Relaxed structures from a DFT study of these cases:
- bis(tert-butylimido)bis(dimethylamido)molybdenum adsorbed on a full inhibitor layer of ethanol (bound by EtOH + OH* → C2H5O* + H2O; 5.4 per nm²) on amorphous Al2O3 with 7.2 OH per nm²
- the reaction [C2H5O]* + Mo(NtBu)2(NMe2)2 → NMe2* + [C2H5O]Mo(NtBu)2(NMe2) (Mo(NtBu)2(NMe2)2 = bis(tert-butylimido)bis(dimethylamido)molybdenum) at a full inhibitor layer of ethanol (bound by EtOH + OH* → C2H5O* + H2O; 5.4 per nm²) on amorphous Al2O3 with 7.2 OH per nm²
- the reaction O-H* + Mo(NtBu)2(NMe2)2 → O-Mo(NtBu)2(NMe2)* + HNMe2 (Mo(NtBu)2(NMe2)2 = bis(tert-butylimido)bis(dimethylamido)molybdenum) at a full inhibitor layer of ethanol (bound by EtOH + OH* → C2H5O* + H2O; 5.4 per nm²) on amorphous Al2O3 with 7.2 OH per nm²
- bis(tert-butylimido)bis(dimethylamido)molybdenum adsorbed on a full inhibitor layer of ethanol (bound by EtOH + OH* → C2H5O* + H2O; 5.4 per nm²), less one molecule per cell, on amorphous Al2O3 with 7.2 OH per nm²
- the reaction [C2H5O]* + Mo(NtBu)2(NMe2)2 → NMe2* + [C2H5O]Mo(NtBu)2(NMe2) (Mo(NtBu)2(NMe2)2 = bis(tert-butylimido)bis(dimethylamido)molybdenum) at a full inhibitor layer of ethanol (bound by EtOH + OH* → C2H5O* + H2O; 5.4 per nm²), less one molecule per cell, on amorphous Al2O3 with 7.2 OH per nm²
- the reaction O-H* + Mo(NtBu)2(NMe2)2 → O-Mo(NtBu)2(NMe2)* + HNMe2 (Mo(NtBu)2(NMe2)2 = bis(tert-butylimido)bis(dimethylamido)molybdenum) at a full inhibitor layer of ethanol (bound by EtOH + OH* → C2H5O* + H2O; 5.4 per nm²), less one molecule per cell, on amorphous Al2O3 with 7.2 OH per nm²

They can include metastable forms and reference structures, such as a clean host or a free molecule. Learned potentials proposed many of the starting structures, and made any amorphous part.

A slab (Al36C24H68MoN4O61), relaxed in r2SCAN+rVV10 with the first 52 atoms held:
194
Lattice="10.3634 0 0 -0.0736 10.699 0 0 0 32.5" pbc="T T F"
H 0.559 4.656 6
H 9.607 0.713 6.199
H 5.632 10.403 6.731
O 0.467 5.129 6.829
O 9.748 10.666 6.761
H 9.216 6.821 7.071
O 5.081 10.394 7.52
H 5.85 3.325 7.611
H 1.074 0.032 7.696
O 8.667 6.339 7.703
O 9.895 2.857 7.856
O 7.309 9.059 7.923
O 7.394 1.112 8.008
O 5.21 2.731 8.013
O 2.407 3.369 8.13
Al 9.449 4.684 8.081
Al 1.776 5.05 8.104
O 2.843 6.349 8.106
Al 8.641 10.293 8.097
O 1.708 0.529 8.281
Al 1.059 2.227 8.485
Al 5.694 1.061 8.626
O 7.882 4.029 8.639
O 9.609 8.793 8.656
Al 8.473 2.212 8.85
Al 5.698 9.097 8.78
Al 8.071 7.672 8.858
O 3.776 9.044 9.201
Al 3.864 3.176 9.336
O 0.419 4.942 9.326
O 9.387 0.712 9.424
Al 3.141 7.388 9.432
O 4.031 1.361 9.509
O 6.329 7.542 9.528
Al 2.936 10.63 9.5
O 5.972 10.427 9.972
Al 6.879 4.149 10.114
O 0.801 2.328 10.245
O 5.134 4.168 10.174
Al 10.305 8.272 10.16
O 1.593 7.613 10.329
O 9.011 7.104 10.36
O 7.605 2.534 10.503
O 2.728 4.054 10.619
Al 0.226 0.58 10.739
O 4.096 6.629 10.674
Al 0.954 4.024 10.781
O 1.936 10.629 10.955
O 7.274 5.504 11.122
Al 5.875 6.843 11.183
O 9.971 9.604 11.252
Al 4.009 4.947 11.604
Al 5.877 10.116 11.641
Al 8.896 5.924 11.7
O 10.085 4.57 11.962
Al 8.001 1.816 12.097
Al 2.004 7.278 12.082
O 9.717 1.3 12.199
O 6.368 8.454 12.206
O 4.38 10.559 12.494
O 6.866 0.547 12.597
O 2.491 5.645 12.588
O 5.228 5.971 12.62
O 0.301 7.44 12.677
Al 2.549 10.417 12.683
O 4.492 3.584 12.762
Al 10.112 9.15 12.904
O 2.75 8.546 13.062
O 7.582 3.121 13.168
O 2.285 1.474 13.299
O 8.644 5.94 13.507
O 0.901 10.257 13.529
Al 0.362 1.244 13.721
Al 3.513 2.555 13.767
Al 5.996 3.348 13.794
Al 9.736 4.367 13.851
Al 7.089 8.524 13.892
Al 5.386 0.241 14.027
O 8.837 8.61 13.954
O 0.144 2.882 14.344
Al 2.281 5.412 14.319
Al 5.127 6.172 14.32
Al 9.964 7.067 14.447
O 5.051 1.916 14.478
O 0.59 5.538 14.589
O 6.498 7.147 14.785
O 6.628 9.99 14.819
O 2.882 3.821 14.897
O 6.013 4.73 14.919
O 3.492 6.617 14.892
Al 2.842 8.391 14.933
O 3.9 10.015 14.896
O 9.427 0.809 14.962
Al 7.633 5.626 15.057
O 0.982 8.074 15.189
O 8.634 4.178 15.364
Al 8.084 0.001 15.733
Al 9.223 2.515 15.719
O 8.849 6.754 15.883
H 3.921 10.078 15.87
H 0.774 8.544 16.007
O 7.554 1.675 16.235
H 2.488 2.268 16.219
C 2.502 3.363 16.241
H 1.477 3.678 16.424
O 2.995 8.7 16.693
H 4.921 1.312 16.84
H 4.499 3.602 17.006
O 8.372 9.676 17.065
O 10.069 2.455 17.245
C 9.212 6.52 17.239
C 3.479 3.89 17.258
H 3.436 4.978 17.315
H 9.869 5.647 17.291
H 4.942 6.972 17.348
C 6.867 2.018 17.438
H 6.595 3.078 17.376
H 2.431 6.84 17.404
C 5.641 1.156 17.644
H 9.758 7.39 17.608
H 5.918 0.098 17.68
H 7.387 5.449 17.682
C 2.965 7.753 17.725
H 10.28 9.294 17.783
H 9.841 0.269 17.912
C 7.951 6.32 18.046
H 7.32 7.207 17.971
C 9.404 9.937 17.994
H 3.228 3.488 18.243
C 4.373 7.406 18.175
H 7.556 1.9 18.283
C 10.018 3.245 18.392
H 0.458 4.006 18.375
H 9.074 3.811 18.457
H 4.892 8.314 18.494
H 5.158 1.409 18.589
H 2.397 8.149 18.578
H 4.376 6.707 19.014
H 8.176 6.13 19.096
H 3.331 10.243 19.064
C 8.928 9.659 19.406
H 8.573 8.63 19.5
H 0.749 1.84 19.614
C 10.178 2.408 19.65
H 2.487 5.659 19.638
H 8.097 10.323 19.66
H 9.359 1.695 19.751
H 0.375 6.981 19.787
H 5.698 10.062 19.888
H 9.731 9.815 20.132
C 3.015 10.341 20.113
H 2.022 9.9 20.212
H 3.009 0.717 20.336
H 10.189 3.04 20.542
H 1.832 4.24 20.472
H 9.97 5.536 20.472
C 2.315 5.21 20.616
C 0.146 6.455 20.716
H 5.774 5.664 20.814
H 6.881 7.038 20.915
C 5.288 10.241 20.891
N 3.951 9.699 21.012
H 5.364 0.631 21.057
H 3.28 5.054 21.101
H 9.86 7.093 21.321
C 6.553 6.129 21.421
H 7.401 5.442 21.493
C 1.438 6.129 21.471
H 5.957 9.784 21.618
N 2.134 7.361 21.743
Mo 3.487 8.322 22.337
H 0.538 4.53 22.636
N 4.964 7.439 22.674
C 1.107 5.448 22.805
C 6.017 6.47 22.816
H 4.691 4.759 22.907
H 7.52 7.994 23.176
H 2.026 5.199 23.338
H 0.516 6.117 23.433
C 5.482 5.212 23.507
H 6.28 4.479 23.642
H 0.837 9.02 23.565
C 7.139 7.091 23.658
H 7.965 6.384 23.772
N 2.878 9.127 24.027
C 1.491 9.389 24.354
H 5.069 5.465 24.485
H 1.307 10.466 24.479
H 6.77 7.357 24.65
H 4.8 9.257 24.851
C 3.772 9.523 25.094
H 1.214 8.898 25.299
H 3.729 10.607 25.27
H 3.498 9.026 26.037

A slab (Al36C24H68MoN4O61), relaxed in r2SCAN+rVV10 with the first 52 atoms held:
194
Lattice="10.3634 0 0 -0.0736 10.699 0 0 0 32.5" pbc="T T F"
H 0.559 4.656 6
H 9.607 0.713 6.199
H 5.632 10.403 6.731
O 0.467 5.129 6.829
O 9.748 10.666 6.761
H 9.216 6.821 7.071
O 5.081 10.394 7.52
H 5.85 3.325 7.611
H 1.074 0.032 7.696
O 8.667 6.339 7.703
O 9.895 2.857 7.856
O 7.309 9.059 7.923
O 7.394 1.112 8.008
O 5.21 2.731 8.013
O 2.407 3.369 8.13
Al 9.449 4.684 8.081
Al 1.776 5.05 8.104
O 2.843 6.349 8.106
Al 8.641 10.293 8.097
O 1.708 0.529 8.281
Al 1.059 2.227 8.485
Al 5.694 1.061 8.626
O 7.882 4.029 8.639
O 9.609 8.793 8.656
Al 8.473 2.212 8.85
Al 5.698 9.097 8.78
Al 8.071 7.672 8.858
O 3.776 9.044 9.201
Al 3.864 3.176 9.336
O 0.419 4.942 9.326
O 9.387 0.712 9.424
Al 3.141 7.388 9.432
O 4.031 1.361 9.509
O 6.329 7.542 9.528
Al 2.936 10.63 9.5
O 5.972 10.427 9.972
Al 6.879 4.149 10.114
O 0.801 2.328 10.245
O 5.134 4.168 10.174
Al 10.305 8.272 10.16
O 1.593 7.613 10.329
O 9.011 7.104 10.36
O 7.605 2.534 10.503
O 2.728 4.054 10.619
Al 0.226 0.58 10.739
O 4.096 6.629 10.674
Al 0.954 4.024 10.781
O 1.936 10.629 10.955
O 7.274 5.504 11.122
Al 5.875 6.843 11.183
O 9.971 9.604 11.252
Al 4.009 4.947 11.604
Al 5.876 10.11 11.636
Al 8.894 5.924 11.7
O 10.084 4.57 11.963
Al 7.994 1.818 12.098
Al 2.003 7.28 12.083
O 9.706 1.297 12.196
O 6.369 8.453 12.206
O 4.374 10.552 12.475
O 6.85 0.554 12.594
O 2.488 5.645 12.584
O 5.235 5.969 12.618
O 0.303 7.449 12.687
Al 2.543 10.415 12.699
O 4.495 3.585 12.758
Al 10.099 9.155 12.906
O 2.746 8.543 13.068
O 7.575 3.119 13.174
O 2.272 1.478 13.292
O 8.646 5.942 13.508
O 0.887 10.258 13.536
Al 0.335 1.236 13.725
Al 3.499 2.562 13.751
Al 5.992 3.35 13.802
Al 9.738 4.368 13.851
Al 7.083 8.531 13.896
Al 5.368 0.259 13.997
O 8.828 8.606 13.956
O 0.128 2.872 14.347
Al 2.285 5.421 14.318
Al 5.138 6.171 14.317
Al 9.971 7.07 14.446
O 5.03 1.92 14.48
O 0.593 5.532 14.587
O 6.507 7.149 14.794
O 6.576 9.995 14.807
O 2.881 3.824 14.888
O 6.02 4.733 14.925
O 3.509 6.616 14.876
Al 2.829 8.38 14.944
O 3.804 10.072 14.853
O 9.366 0.807 14.95
Al 7.642 5.635 15.063
O 0.99 8.071 15.2
O 8.638 4.186 15.365
Al 8.006 0.041 15.742
Al 9.2 2.514 15.711
H 3.675 10.352 15.769
O 8.876 6.747 15.904
H 0.879 8.319 16.128
O 7.505 1.733 16.22
H 2.676 2.265 16.237
C 2.52 3.35 16.228
H 1.454 3.511 16.359
O 2.898 8.573 16.718
H 4.922 1.358 17.002
H 4.86 9.207 17.005
H 4.428 3.89 17.07
H 9.916 5.468 17.141
O 8.184 9.707 17.083
O 10.041 2.387 17.23
C 9.369 6.412 17.2
H 6.563 3.223 17.258
C 3.365 4.04 17.264
H 3.167 5.114 17.277
C 6.867 2.182 17.418
H 4.862 6.774 17.423
H 10.064 7.19 17.524
C 4.014 8.759 17.553
C 5.682 1.321 17.786
H 9.829 0.12 17.876
H 5.995 0.286 17.935
H 7.534 5.502 17.876
H 9.883 9.07 18.046
H 7.647 7.258 18.147
C 9.174 9.908 18.069
H 7.606 2.17 18.229
H 0.562 3.982 18.191
C 8.207 6.322 18.16
C 4.506 7.472 18.185
H 3.127 3.642 18.253
C 10.235 3.145 18.381
H 3.747 9.466 18.355
H 5.231 1.677 18.717
H 9.295 3.611 18.727
H 3.713 6.995 18.765
H 5.336 7.683 18.866
H 1.647 5.834 18.965
H 1.44 8.225 18.982
H 1.379 1.82 19.17
H 8.55 6.118 19.176
C 8.539 9.985 19.444
H 7.941 0.146 19.505
C 0.451 2.295 19.5
H 5.472 5.279 19.514
H 7.951 9.087 19.646
H 10.118 1.506 19.786
C 1.159 8.127 20.043
C 1.552 5.776 20.06
H 0.076 7.939 20.085
H 6.569 4.04 20.161
H 9.292 10.084 20.229
H 3.314 0.168 20.275
H 4.811 3.859 20.34
C 5.632 4.579 20.336
H 0.51 5.495 20.276
H 5.509 9.763 20.288
H 0.665 2.902 20.384
H 2.204 4.982 20.423
H 1.362 9.072 20.543
N 1.89 7.044 20.663
H 6.718 7.05 20.87
H 6.227 0.394 21.268
C 3.48 0.504 21.301
H 3.934 1.499 21.273
C 5.662 10.117 21.31
H 7.799 5.813 21.547
C 5.685 5.326 21.678
C 6.843 6.327 21.679
H 2.512 0.578 21.801
H 6.325 9.416 21.82
N 4.434 6.004 21.878
C 4.325 10.219 22.041
Mo 3.203 7.245 22.108
N 3.674 8.938 22.078
H 6.87 6.872 22.625
H 6.803 3.764 22.697
H 5.04 3.597 22.817
C 5.865 4.313 22.817
H 5.108 0.977 23.485
C 4.547 10.697 23.481
H 5.879 4.823 23.781
N 2.397 6.894 23.867
H 3.669 0.08 24.008
H 3.048 4.911 24.03
H 5.18 9.99 24.019
H 1.65 8.844 24.06
C 2.441 5.632 24.574
C 1.627 7.889 24.583
H 1.433 5.213 24.702
H 0.576 7.58 24.685
H 2.869 5.763 25.579
H 2.026 8.038 25.597

A slab (Al36C12H38O61), relaxed in r2SCAN+rVV10 with the first 52 atoms held:
147
Lattice="10.3634 0 0 -0.0736 10.699 0 0 0 27.5" pbc="T T F"
H 0.559 4.656 6
H 9.607 0.713 6.199
H 5.632 10.403 6.731
O 0.467 5.129 6.829
O 9.748 10.666 6.761
H 9.216 6.821 7.071
O 5.081 10.394 7.52
H 5.85 3.325 7.611
H 1.074 0.032 7.696
O 8.667 6.339 7.703
O 9.895 2.857 7.856
O 7.309 9.059 7.923
O 7.394 1.112 8.008
O 5.21 2.731 8.013
O 2.407 3.369 8.13
Al 9.449 4.684 8.081
Al 1.776 5.05 8.104
O 2.843 6.349 8.106
Al 8.641 10.293 8.097
O 1.708 0.529 8.281
Al 1.059 2.227 8.485
Al 5.694 1.061 8.626
O 7.882 4.029 8.639
O 9.609 8.793 8.656
Al 8.473 2.212 8.85
Al 5.698 9.097 8.78
Al 8.071 7.672 8.858
O 3.776 9.044 9.201
Al 3.864 3.176 9.336
O 0.419 4.942 9.326
O 9.387 0.712 9.424
Al 3.141 7.388 9.432
O 4.031 1.361 9.509
O 6.329 7.542 9.528
Al 2.936 10.63 9.5
O 5.972 10.427 9.972
Al 6.879 4.149 10.114
O 0.801 2.328 10.245
O 5.134 4.168 10.174
Al 10.305 8.272 10.16
O 1.593 7.613 10.329
O 9.011 7.104 10.36
O 7.605 2.534 10.503
O 2.728 4.054 10.619
Al 0.226 0.58 10.739
O 4.096 6.629 10.674
Al 0.954 4.024 10.781
O 1.936 10.629 10.955
O 7.274 5.504 11.122
Al 5.875 6.843 11.183
O 9.971 9.604 11.252
Al 4.009 4.947 11.604
Al 5.877 10.116 11.64
Al 8.896 5.926 11.701
O 10.085 4.571 11.963
Al 8 1.817 12.097
Al 2.002 7.277 12.083
O 9.716 1.302 12.196
O 6.37 8.454 12.204
O 4.379 10.56 12.49
O 6.865 0.548 12.596
O 2.49 5.644 12.589
O 5.227 5.972 12.621
O 0.298 7.439 12.677
Al 2.549 10.417 12.683
O 4.496 3.582 12.758
Al 10.113 9.149 12.904
O 2.748 8.545 13.061
O 7.582 3.12 13.17
O 2.285 1.475 13.294
O 8.643 5.94 13.51
O 0.899 10.257 13.53
Al 0.361 1.247 13.718
Al 3.515 2.554 13.761
Al 5.996 3.348 13.795
Al 9.736 4.368 13.852
Al 7.088 8.523 13.891
Al 5.385 0.243 14.024
O 8.836 8.609 13.955
O 0.146 2.883 14.342
Al 2.279 5.41 14.32
Al 5.125 6.173 14.322
O 5.05 1.917 14.481
Al 9.96 7.069 14.453
O 0.589 5.541 14.593
O 6.498 7.147 14.786
O 6.625 9.99 14.815
O 2.885 3.819 14.891
O 6.011 4.73 14.921
O 3.49 6.616 14.895
Al 2.843 8.392 14.933
O 3.896 10.022 14.886
O 9.419 0.813 14.951
Al 7.631 5.625 15.059
O 0.979 8.078 15.193
O 8.632 4.175 15.364
Al 9.222 2.513 15.719
Al 8.01 10.695 15.726
O 8.845 6.751 15.893
H 3.914 10.092 15.859
H 0.746 8.596 15.974
H 2.565 2.252 16.214
C 2.521 3.347 16.234
O 7.559 1.663 16.257
H 1.48 3.608 16.407
O 3.021 8.712 16.683
H 4.949 1.259 16.949
H 4.498 3.678 17.017
O 8.392 9.648 17.035
O 10.083 2.447 17.234
C 9.233 6.502 17.24
C 3.463 3.924 17.255
H 3.369 5.009 17.3
H 9.888 5.627 17.264
H 6.609 3.045 17.43
H 2.298 6.928 17.442
C 6.904 1.991 17.482
H 4.818 6.921 17.536
H 9.788 7.366 17.609
H 5.991 0.053 17.745
C 5.699 1.107 17.727
H 7.427 5.414 17.714
C 2.868 7.822 17.751
H -0.058 9.318 17.76
H 9.823 0.279 17.888
H 7.35 7.169 18.021
C 9.412 9.938 17.968
C 7.99 6.287 18.074
H 3.219 3.521 18.241
H 7.622 1.886 18.304
H 0.516 4.02 18.303
C 4.218 7.406 18.31
C 10.098 3.241 18.379
H 9.149 3.783 18.509
H 2.277 8.3 18.546
H 5.245 1.347 18.691
H 4.768 8.286 18.652
H 8.241 6.09 19.118
H 4.109 6.716 19.151
C 8.942 9.65 19.38
H 0.943 1.858 19.508
H 8.644 8.607 19.487
C 0.009 2.414 19.623
H 8.075 10.271 19.622
H 9.572 1.693 19.795
H 9.731 9.863 20.105
H 0.09 3.056 20.505

A slab (Al36C12H38O61), relaxed in r2SCAN+rVV10 with the first 52 atoms held:
147
Lattice="10.3634 0 0 -0.0736 10.699 0 0 0 27.5" pbc="T T F"
H 0.559 4.656 6
H 9.607 0.713 6.199
H 5.632 10.403 6.731
O 0.467 5.129 6.829
O 9.748 10.666 6.761
H 9.216 6.821 7.071
O 5.081 10.394 7.52
H 5.85 3.325 7.611
H 1.074 0.032 7.696
O 8.667 6.339 7.703
O 9.895 2.857 7.856
O 7.309 9.059 7.923
O 7.394 1.112 8.008
O 5.21 2.731 8.013
O 2.407 3.369 8.13
Al 9.449 4.684 8.081
Al 1.776 5.05 8.104
O 2.843 6.349 8.106
Al 8.641 10.293 8.097
O 1.708 0.529 8.281
Al 1.059 2.227 8.485
Al 5.694 1.061 8.626
O 7.882 4.029 8.639
O 9.609 8.793 8.656
Al 8.473 2.212 8.85
Al 5.698 9.097 8.78
Al 8.071 7.672 8.858
O 3.776 9.044 9.201
Al 3.864 3.176 9.336
O 0.419 4.942 9.326
O 9.387 0.712 9.424
Al 3.141 7.388 9.432
O 4.031 1.361 9.509
O 6.329 7.542 9.528
Al 2.936 10.63 9.5
O 5.972 10.427 9.972
Al 6.879 4.149 10.114
O 0.801 2.328 10.245
O 5.134 4.168 10.174
Al 10.305 8.272 10.16
O 1.593 7.613 10.329
O 9.011 7.104 10.36
O 7.605 2.534 10.503
O 2.728 4.054 10.619
Al 0.226 0.58 10.739
O 4.096 6.629 10.674
Al 0.954 4.024 10.781
O 1.936 10.629 10.955
O 7.274 5.504 11.122
Al 5.875 6.843 11.183
O 9.971 9.604 11.252
Al 4.009 4.947 11.604
Al 5.878 10.113 11.639
Al 8.896 5.926 11.703
O 10.085 4.569 11.966
Al 7.999 1.818 12.097
Al 1.999 7.284 12.08
O 9.716 1.306 12.202
O 6.371 8.452 12.207
O 4.38 10.554 12.492
O 6.869 0.543 12.594
O 2.482 5.647 12.57
O 5.233 5.964 12.615
O 0.298 7.443 12.677
Al 2.546 10.423 12.688
O 4.465 3.589 12.782
Al 10.112 9.152 12.906
O 2.747 8.549 13.062
O 7.575 3.131 13.155
O 2.284 1.478 13.298
O 8.647 5.946 13.511
O 0.893 10.265 13.538
Al 0.351 1.254 13.728
Al 3.507 2.549 13.806
Al 5.99 3.356 13.779
Al 9.739 4.37 13.855
Al 7.094 8.526 13.895
Al 5.39 0.239 14.02
O 8.842 8.612 13.964
Al 2.283 5.407 14.294
Al 5.13 6.17 14.314
O 0.154 2.891 14.366
O 5.07 1.912 14.471
Al 9.969 7.072 14.457
O 0.596 5.547 14.584
O 6.501 7.147 14.784
O 6.626 9.99 14.821
O 2.887 3.835 14.926
O 6.012 4.73 14.917
O 3.491 6.603 14.866
Al 2.857 8.377 14.932
O 3.886 10.026 14.892
O 9.41 0.83 14.972
Al 7.633 5.629 15.058
O 0.99 8.087 15.199
O 8.631 4.182 15.36
Al 8.066 0.021 15.748
Al 9.217 2.531 15.751
O 8.855 6.743 15.898
H 0.723 8.664 15.927
H 3.914 10.088 15.865
H 2.132 1.488 16.152
O 7.537 1.689 16.24
C 2.512 3.601 16.327
H 1.454 3.844 16.416
H 3.811 1.906 16.592
C 2.763 2.173 16.724
H 5.873 2.789 16.722
O 3.115 8.62 16.684
H 3.113 4.294 16.924
O 8.39 9.681 17.058
H 0.565 0.044 17.225
C 6.621 2.169 17.223
H 5.427 0.359 17.308
O 10.029 2.452 17.273
H 9.74 5.568 17.344
C 9.222 6.53 17.258
H 4.777 6.559 17.281
H 2.283 6.843 17.35
H 9.908 7.323 17.559
C 2.955 7.654 17.685
H 2.504 2.039 17.774
H 7.287 5.758 17.839
H 0.606 9.063 17.818
H 7.171 2.811 17.915
C 5.957 1.04 17.981
H 7.465 7.524 17.956
C 0.225 10.062 18.035
C 7.974 6.572 18.11
C 4.287 7.065 18.116
C 9.083 10.054 18.226
H 0.639 3.904 18.368
H 6.685 0.448 18.536
C 0.042 2.982 18.494
H 4.953 7.858 18.461
H 8.853 0.357 18.561
H 2.47 8.112 18.558
H 5.227 1.442 18.687
H 4.155 6.344 18.929
H 0.733 10.401 18.942
H 0.702 2.264 19.008
H 8.585 4.045 18.982
H 8.813 9.35 19.028
H 8.214 6.451 19.168
C 9.245 3.299 19.425
H 8.661 2.401 19.637
H 9.619 3.695 20.373

A slab (Al36C12H38O61), relaxed in r2SCAN+rVV10 with the first 52 atoms held:
147
Lattice="10.3634 0 0 -0.0736 10.699 0 0 0 27.5" pbc="T T F"
H 0.559 4.656 6
H 9.607 0.713 6.199
H 5.632 10.403 6.731
O 0.467 5.129 6.829
O 9.748 10.666 6.761
H 9.216 6.821 7.071
O 5.081 10.394 7.52
H 5.85 3.325 7.611
H 1.074 0.032 7.696
O 8.667 6.339 7.703
O 9.895 2.857 7.856
O 7.309 9.059 7.923
O 7.394 1.112 8.008
O 5.21 2.731 8.013
O 2.407 3.369 8.13
Al 9.449 4.684 8.081
Al 1.776 5.05 8.104
O 2.843 6.349 8.106
Al 8.641 10.293 8.097
O 1.708 0.529 8.281
Al 1.059 2.227 8.485
Al 5.694 1.061 8.626
O 7.882 4.029 8.639
O 9.609 8.793 8.656
Al 8.473 2.212 8.85
Al 5.698 9.097 8.78
Al 8.071 7.672 8.858
O 3.776 9.044 9.201
Al 3.864 3.176 9.336
O 0.419 4.942 9.326
O 9.387 0.712 9.424
Al 3.141 7.388 9.432
O 4.031 1.361 9.509
O 6.329 7.542 9.528
Al 2.936 10.63 9.5
O 5.972 10.427 9.972
Al 6.879 4.149 10.114
O 0.801 2.328 10.245
O 5.134 4.168 10.174
Al 10.305 8.272 10.16
O 1.593 7.613 10.329
O 9.011 7.104 10.36
O 7.605 2.534 10.503
O 2.728 4.054 10.619
Al 0.226 0.58 10.739
O 4.096 6.629 10.674
Al 0.954 4.024 10.781
O 1.936 10.629 10.955
O 7.274 5.504 11.122
Al 5.875 6.843 11.183
O 9.971 9.604 11.252
Al 4.009 4.947 11.604
Al 5.866 10.074 11.639
Al 8.902 5.935 11.714
O 10.084 4.563 11.971
Al 8.064 1.853 12.078
Al 2.023 7.29 12.074
O 9.755 1.288 12.231
O 6.4 8.451 12.221
O 6.969 0.523 12.521
O 2.501 5.638 12.59
O 5.239 5.959 12.636
O 0.297 7.425 12.684
Al 2.59 10.321 12.705
O 4.483 10.606 12.674
O 4.448 3.573 12.777
O 2.847 8.591 12.766
Al 10.096 9.123 12.874
O 7.543 3.105 13.157
O 2.309 1.376 13.372
O 8.655 5.947 13.52
O 0.878 10.178 13.612
Al 0.383 1.208 13.777
Al 3.527 2.492 13.807
Al 5.979 3.459 13.769
Al 5.752 0.47 13.882
Al 9.763 4.386 13.869
Al 7.105 8.56 13.927
O 8.855 8.615 13.979
O 0.152 2.877 14.346
Al 2.297 5.349 14.299
Al 5.128 6.235 14.334
O 5.133 1.967 14.493
Al 10.011 7.088 14.482
O 0.618 5.548 14.615
O 6.511 7.19 14.815
O 6.674 10.069 14.842
O 2.873 3.757 14.923
O 6.025 4.787 14.93
H 1.011 9.036 14.862
O 3.49 6.496 14.993
O 9.456 0.814 15.057
Al 7.656 5.662 15.074
O 1.036 8.117 15.24
O 8.643 4.192 15.354
O 3.622 9.432 15.481
Al 9.258 2.55 15.757
Al 2.751 7.948 15.815
Al 8.102 0.047 15.869
O 8.888 6.761 15.908
H 2.003 1.468 16.231
O 7.584 1.746 16.281
H 3.915 9.865 16.288
C 2.599 3.541 16.353
H 3.747 1.717 16.532
H 1.578 3.873 16.542
C 2.742 2.091 16.736
H 5.694 2.41 16.721
H 3.309 4.171 16.896
C 6.669 2.339 17.208
H 9.99 5.572 17.178
C 9.392 6.485 17.219
O 8.219 9.684 17.186
O 10.128 2.545 17.263
H 7.006 3.364 17.392
H 0.533 9.275 17.397
H 4.819 5.972 17.478
H 10.045 7.308 17.513
O 2.547 7.524 17.458
H 0.307 0.317 17.632
H 5.263 7.676 17.672
H 2.55 1.994 17.805
H 7.593 5.493 17.878
H 7.62 7.246 18.146
C 0.116 10.023 18.069
C 8.227 6.341 18.166
C 4.779 6.825 18.163
H 6.282 0.532 18.332
C 9.016 9.734 18.347
C 6.567 1.573 18.506
C 10.015 3.254 18.46
H 0.325 4.129 18.457
C 3.344 7.155 18.542
H 8.999 3.66 18.595
H 8.925 8.773 18.865
H 7.517 1.579 19.039
H 2.89 6.284 19.038
H 5.366 6.572 19.049
H 0.688 9.988 19.002
H 8.616 10.488 19.039
H 5.813 2.037 19.147
H 8.569 6.154 19.186
H 3.349 7.965 19.286
H 1.025 2.02 19.587
C 0.004 2.401 19.667
H 9.703 1.54 19.752
H 10.292 2.99 20.584
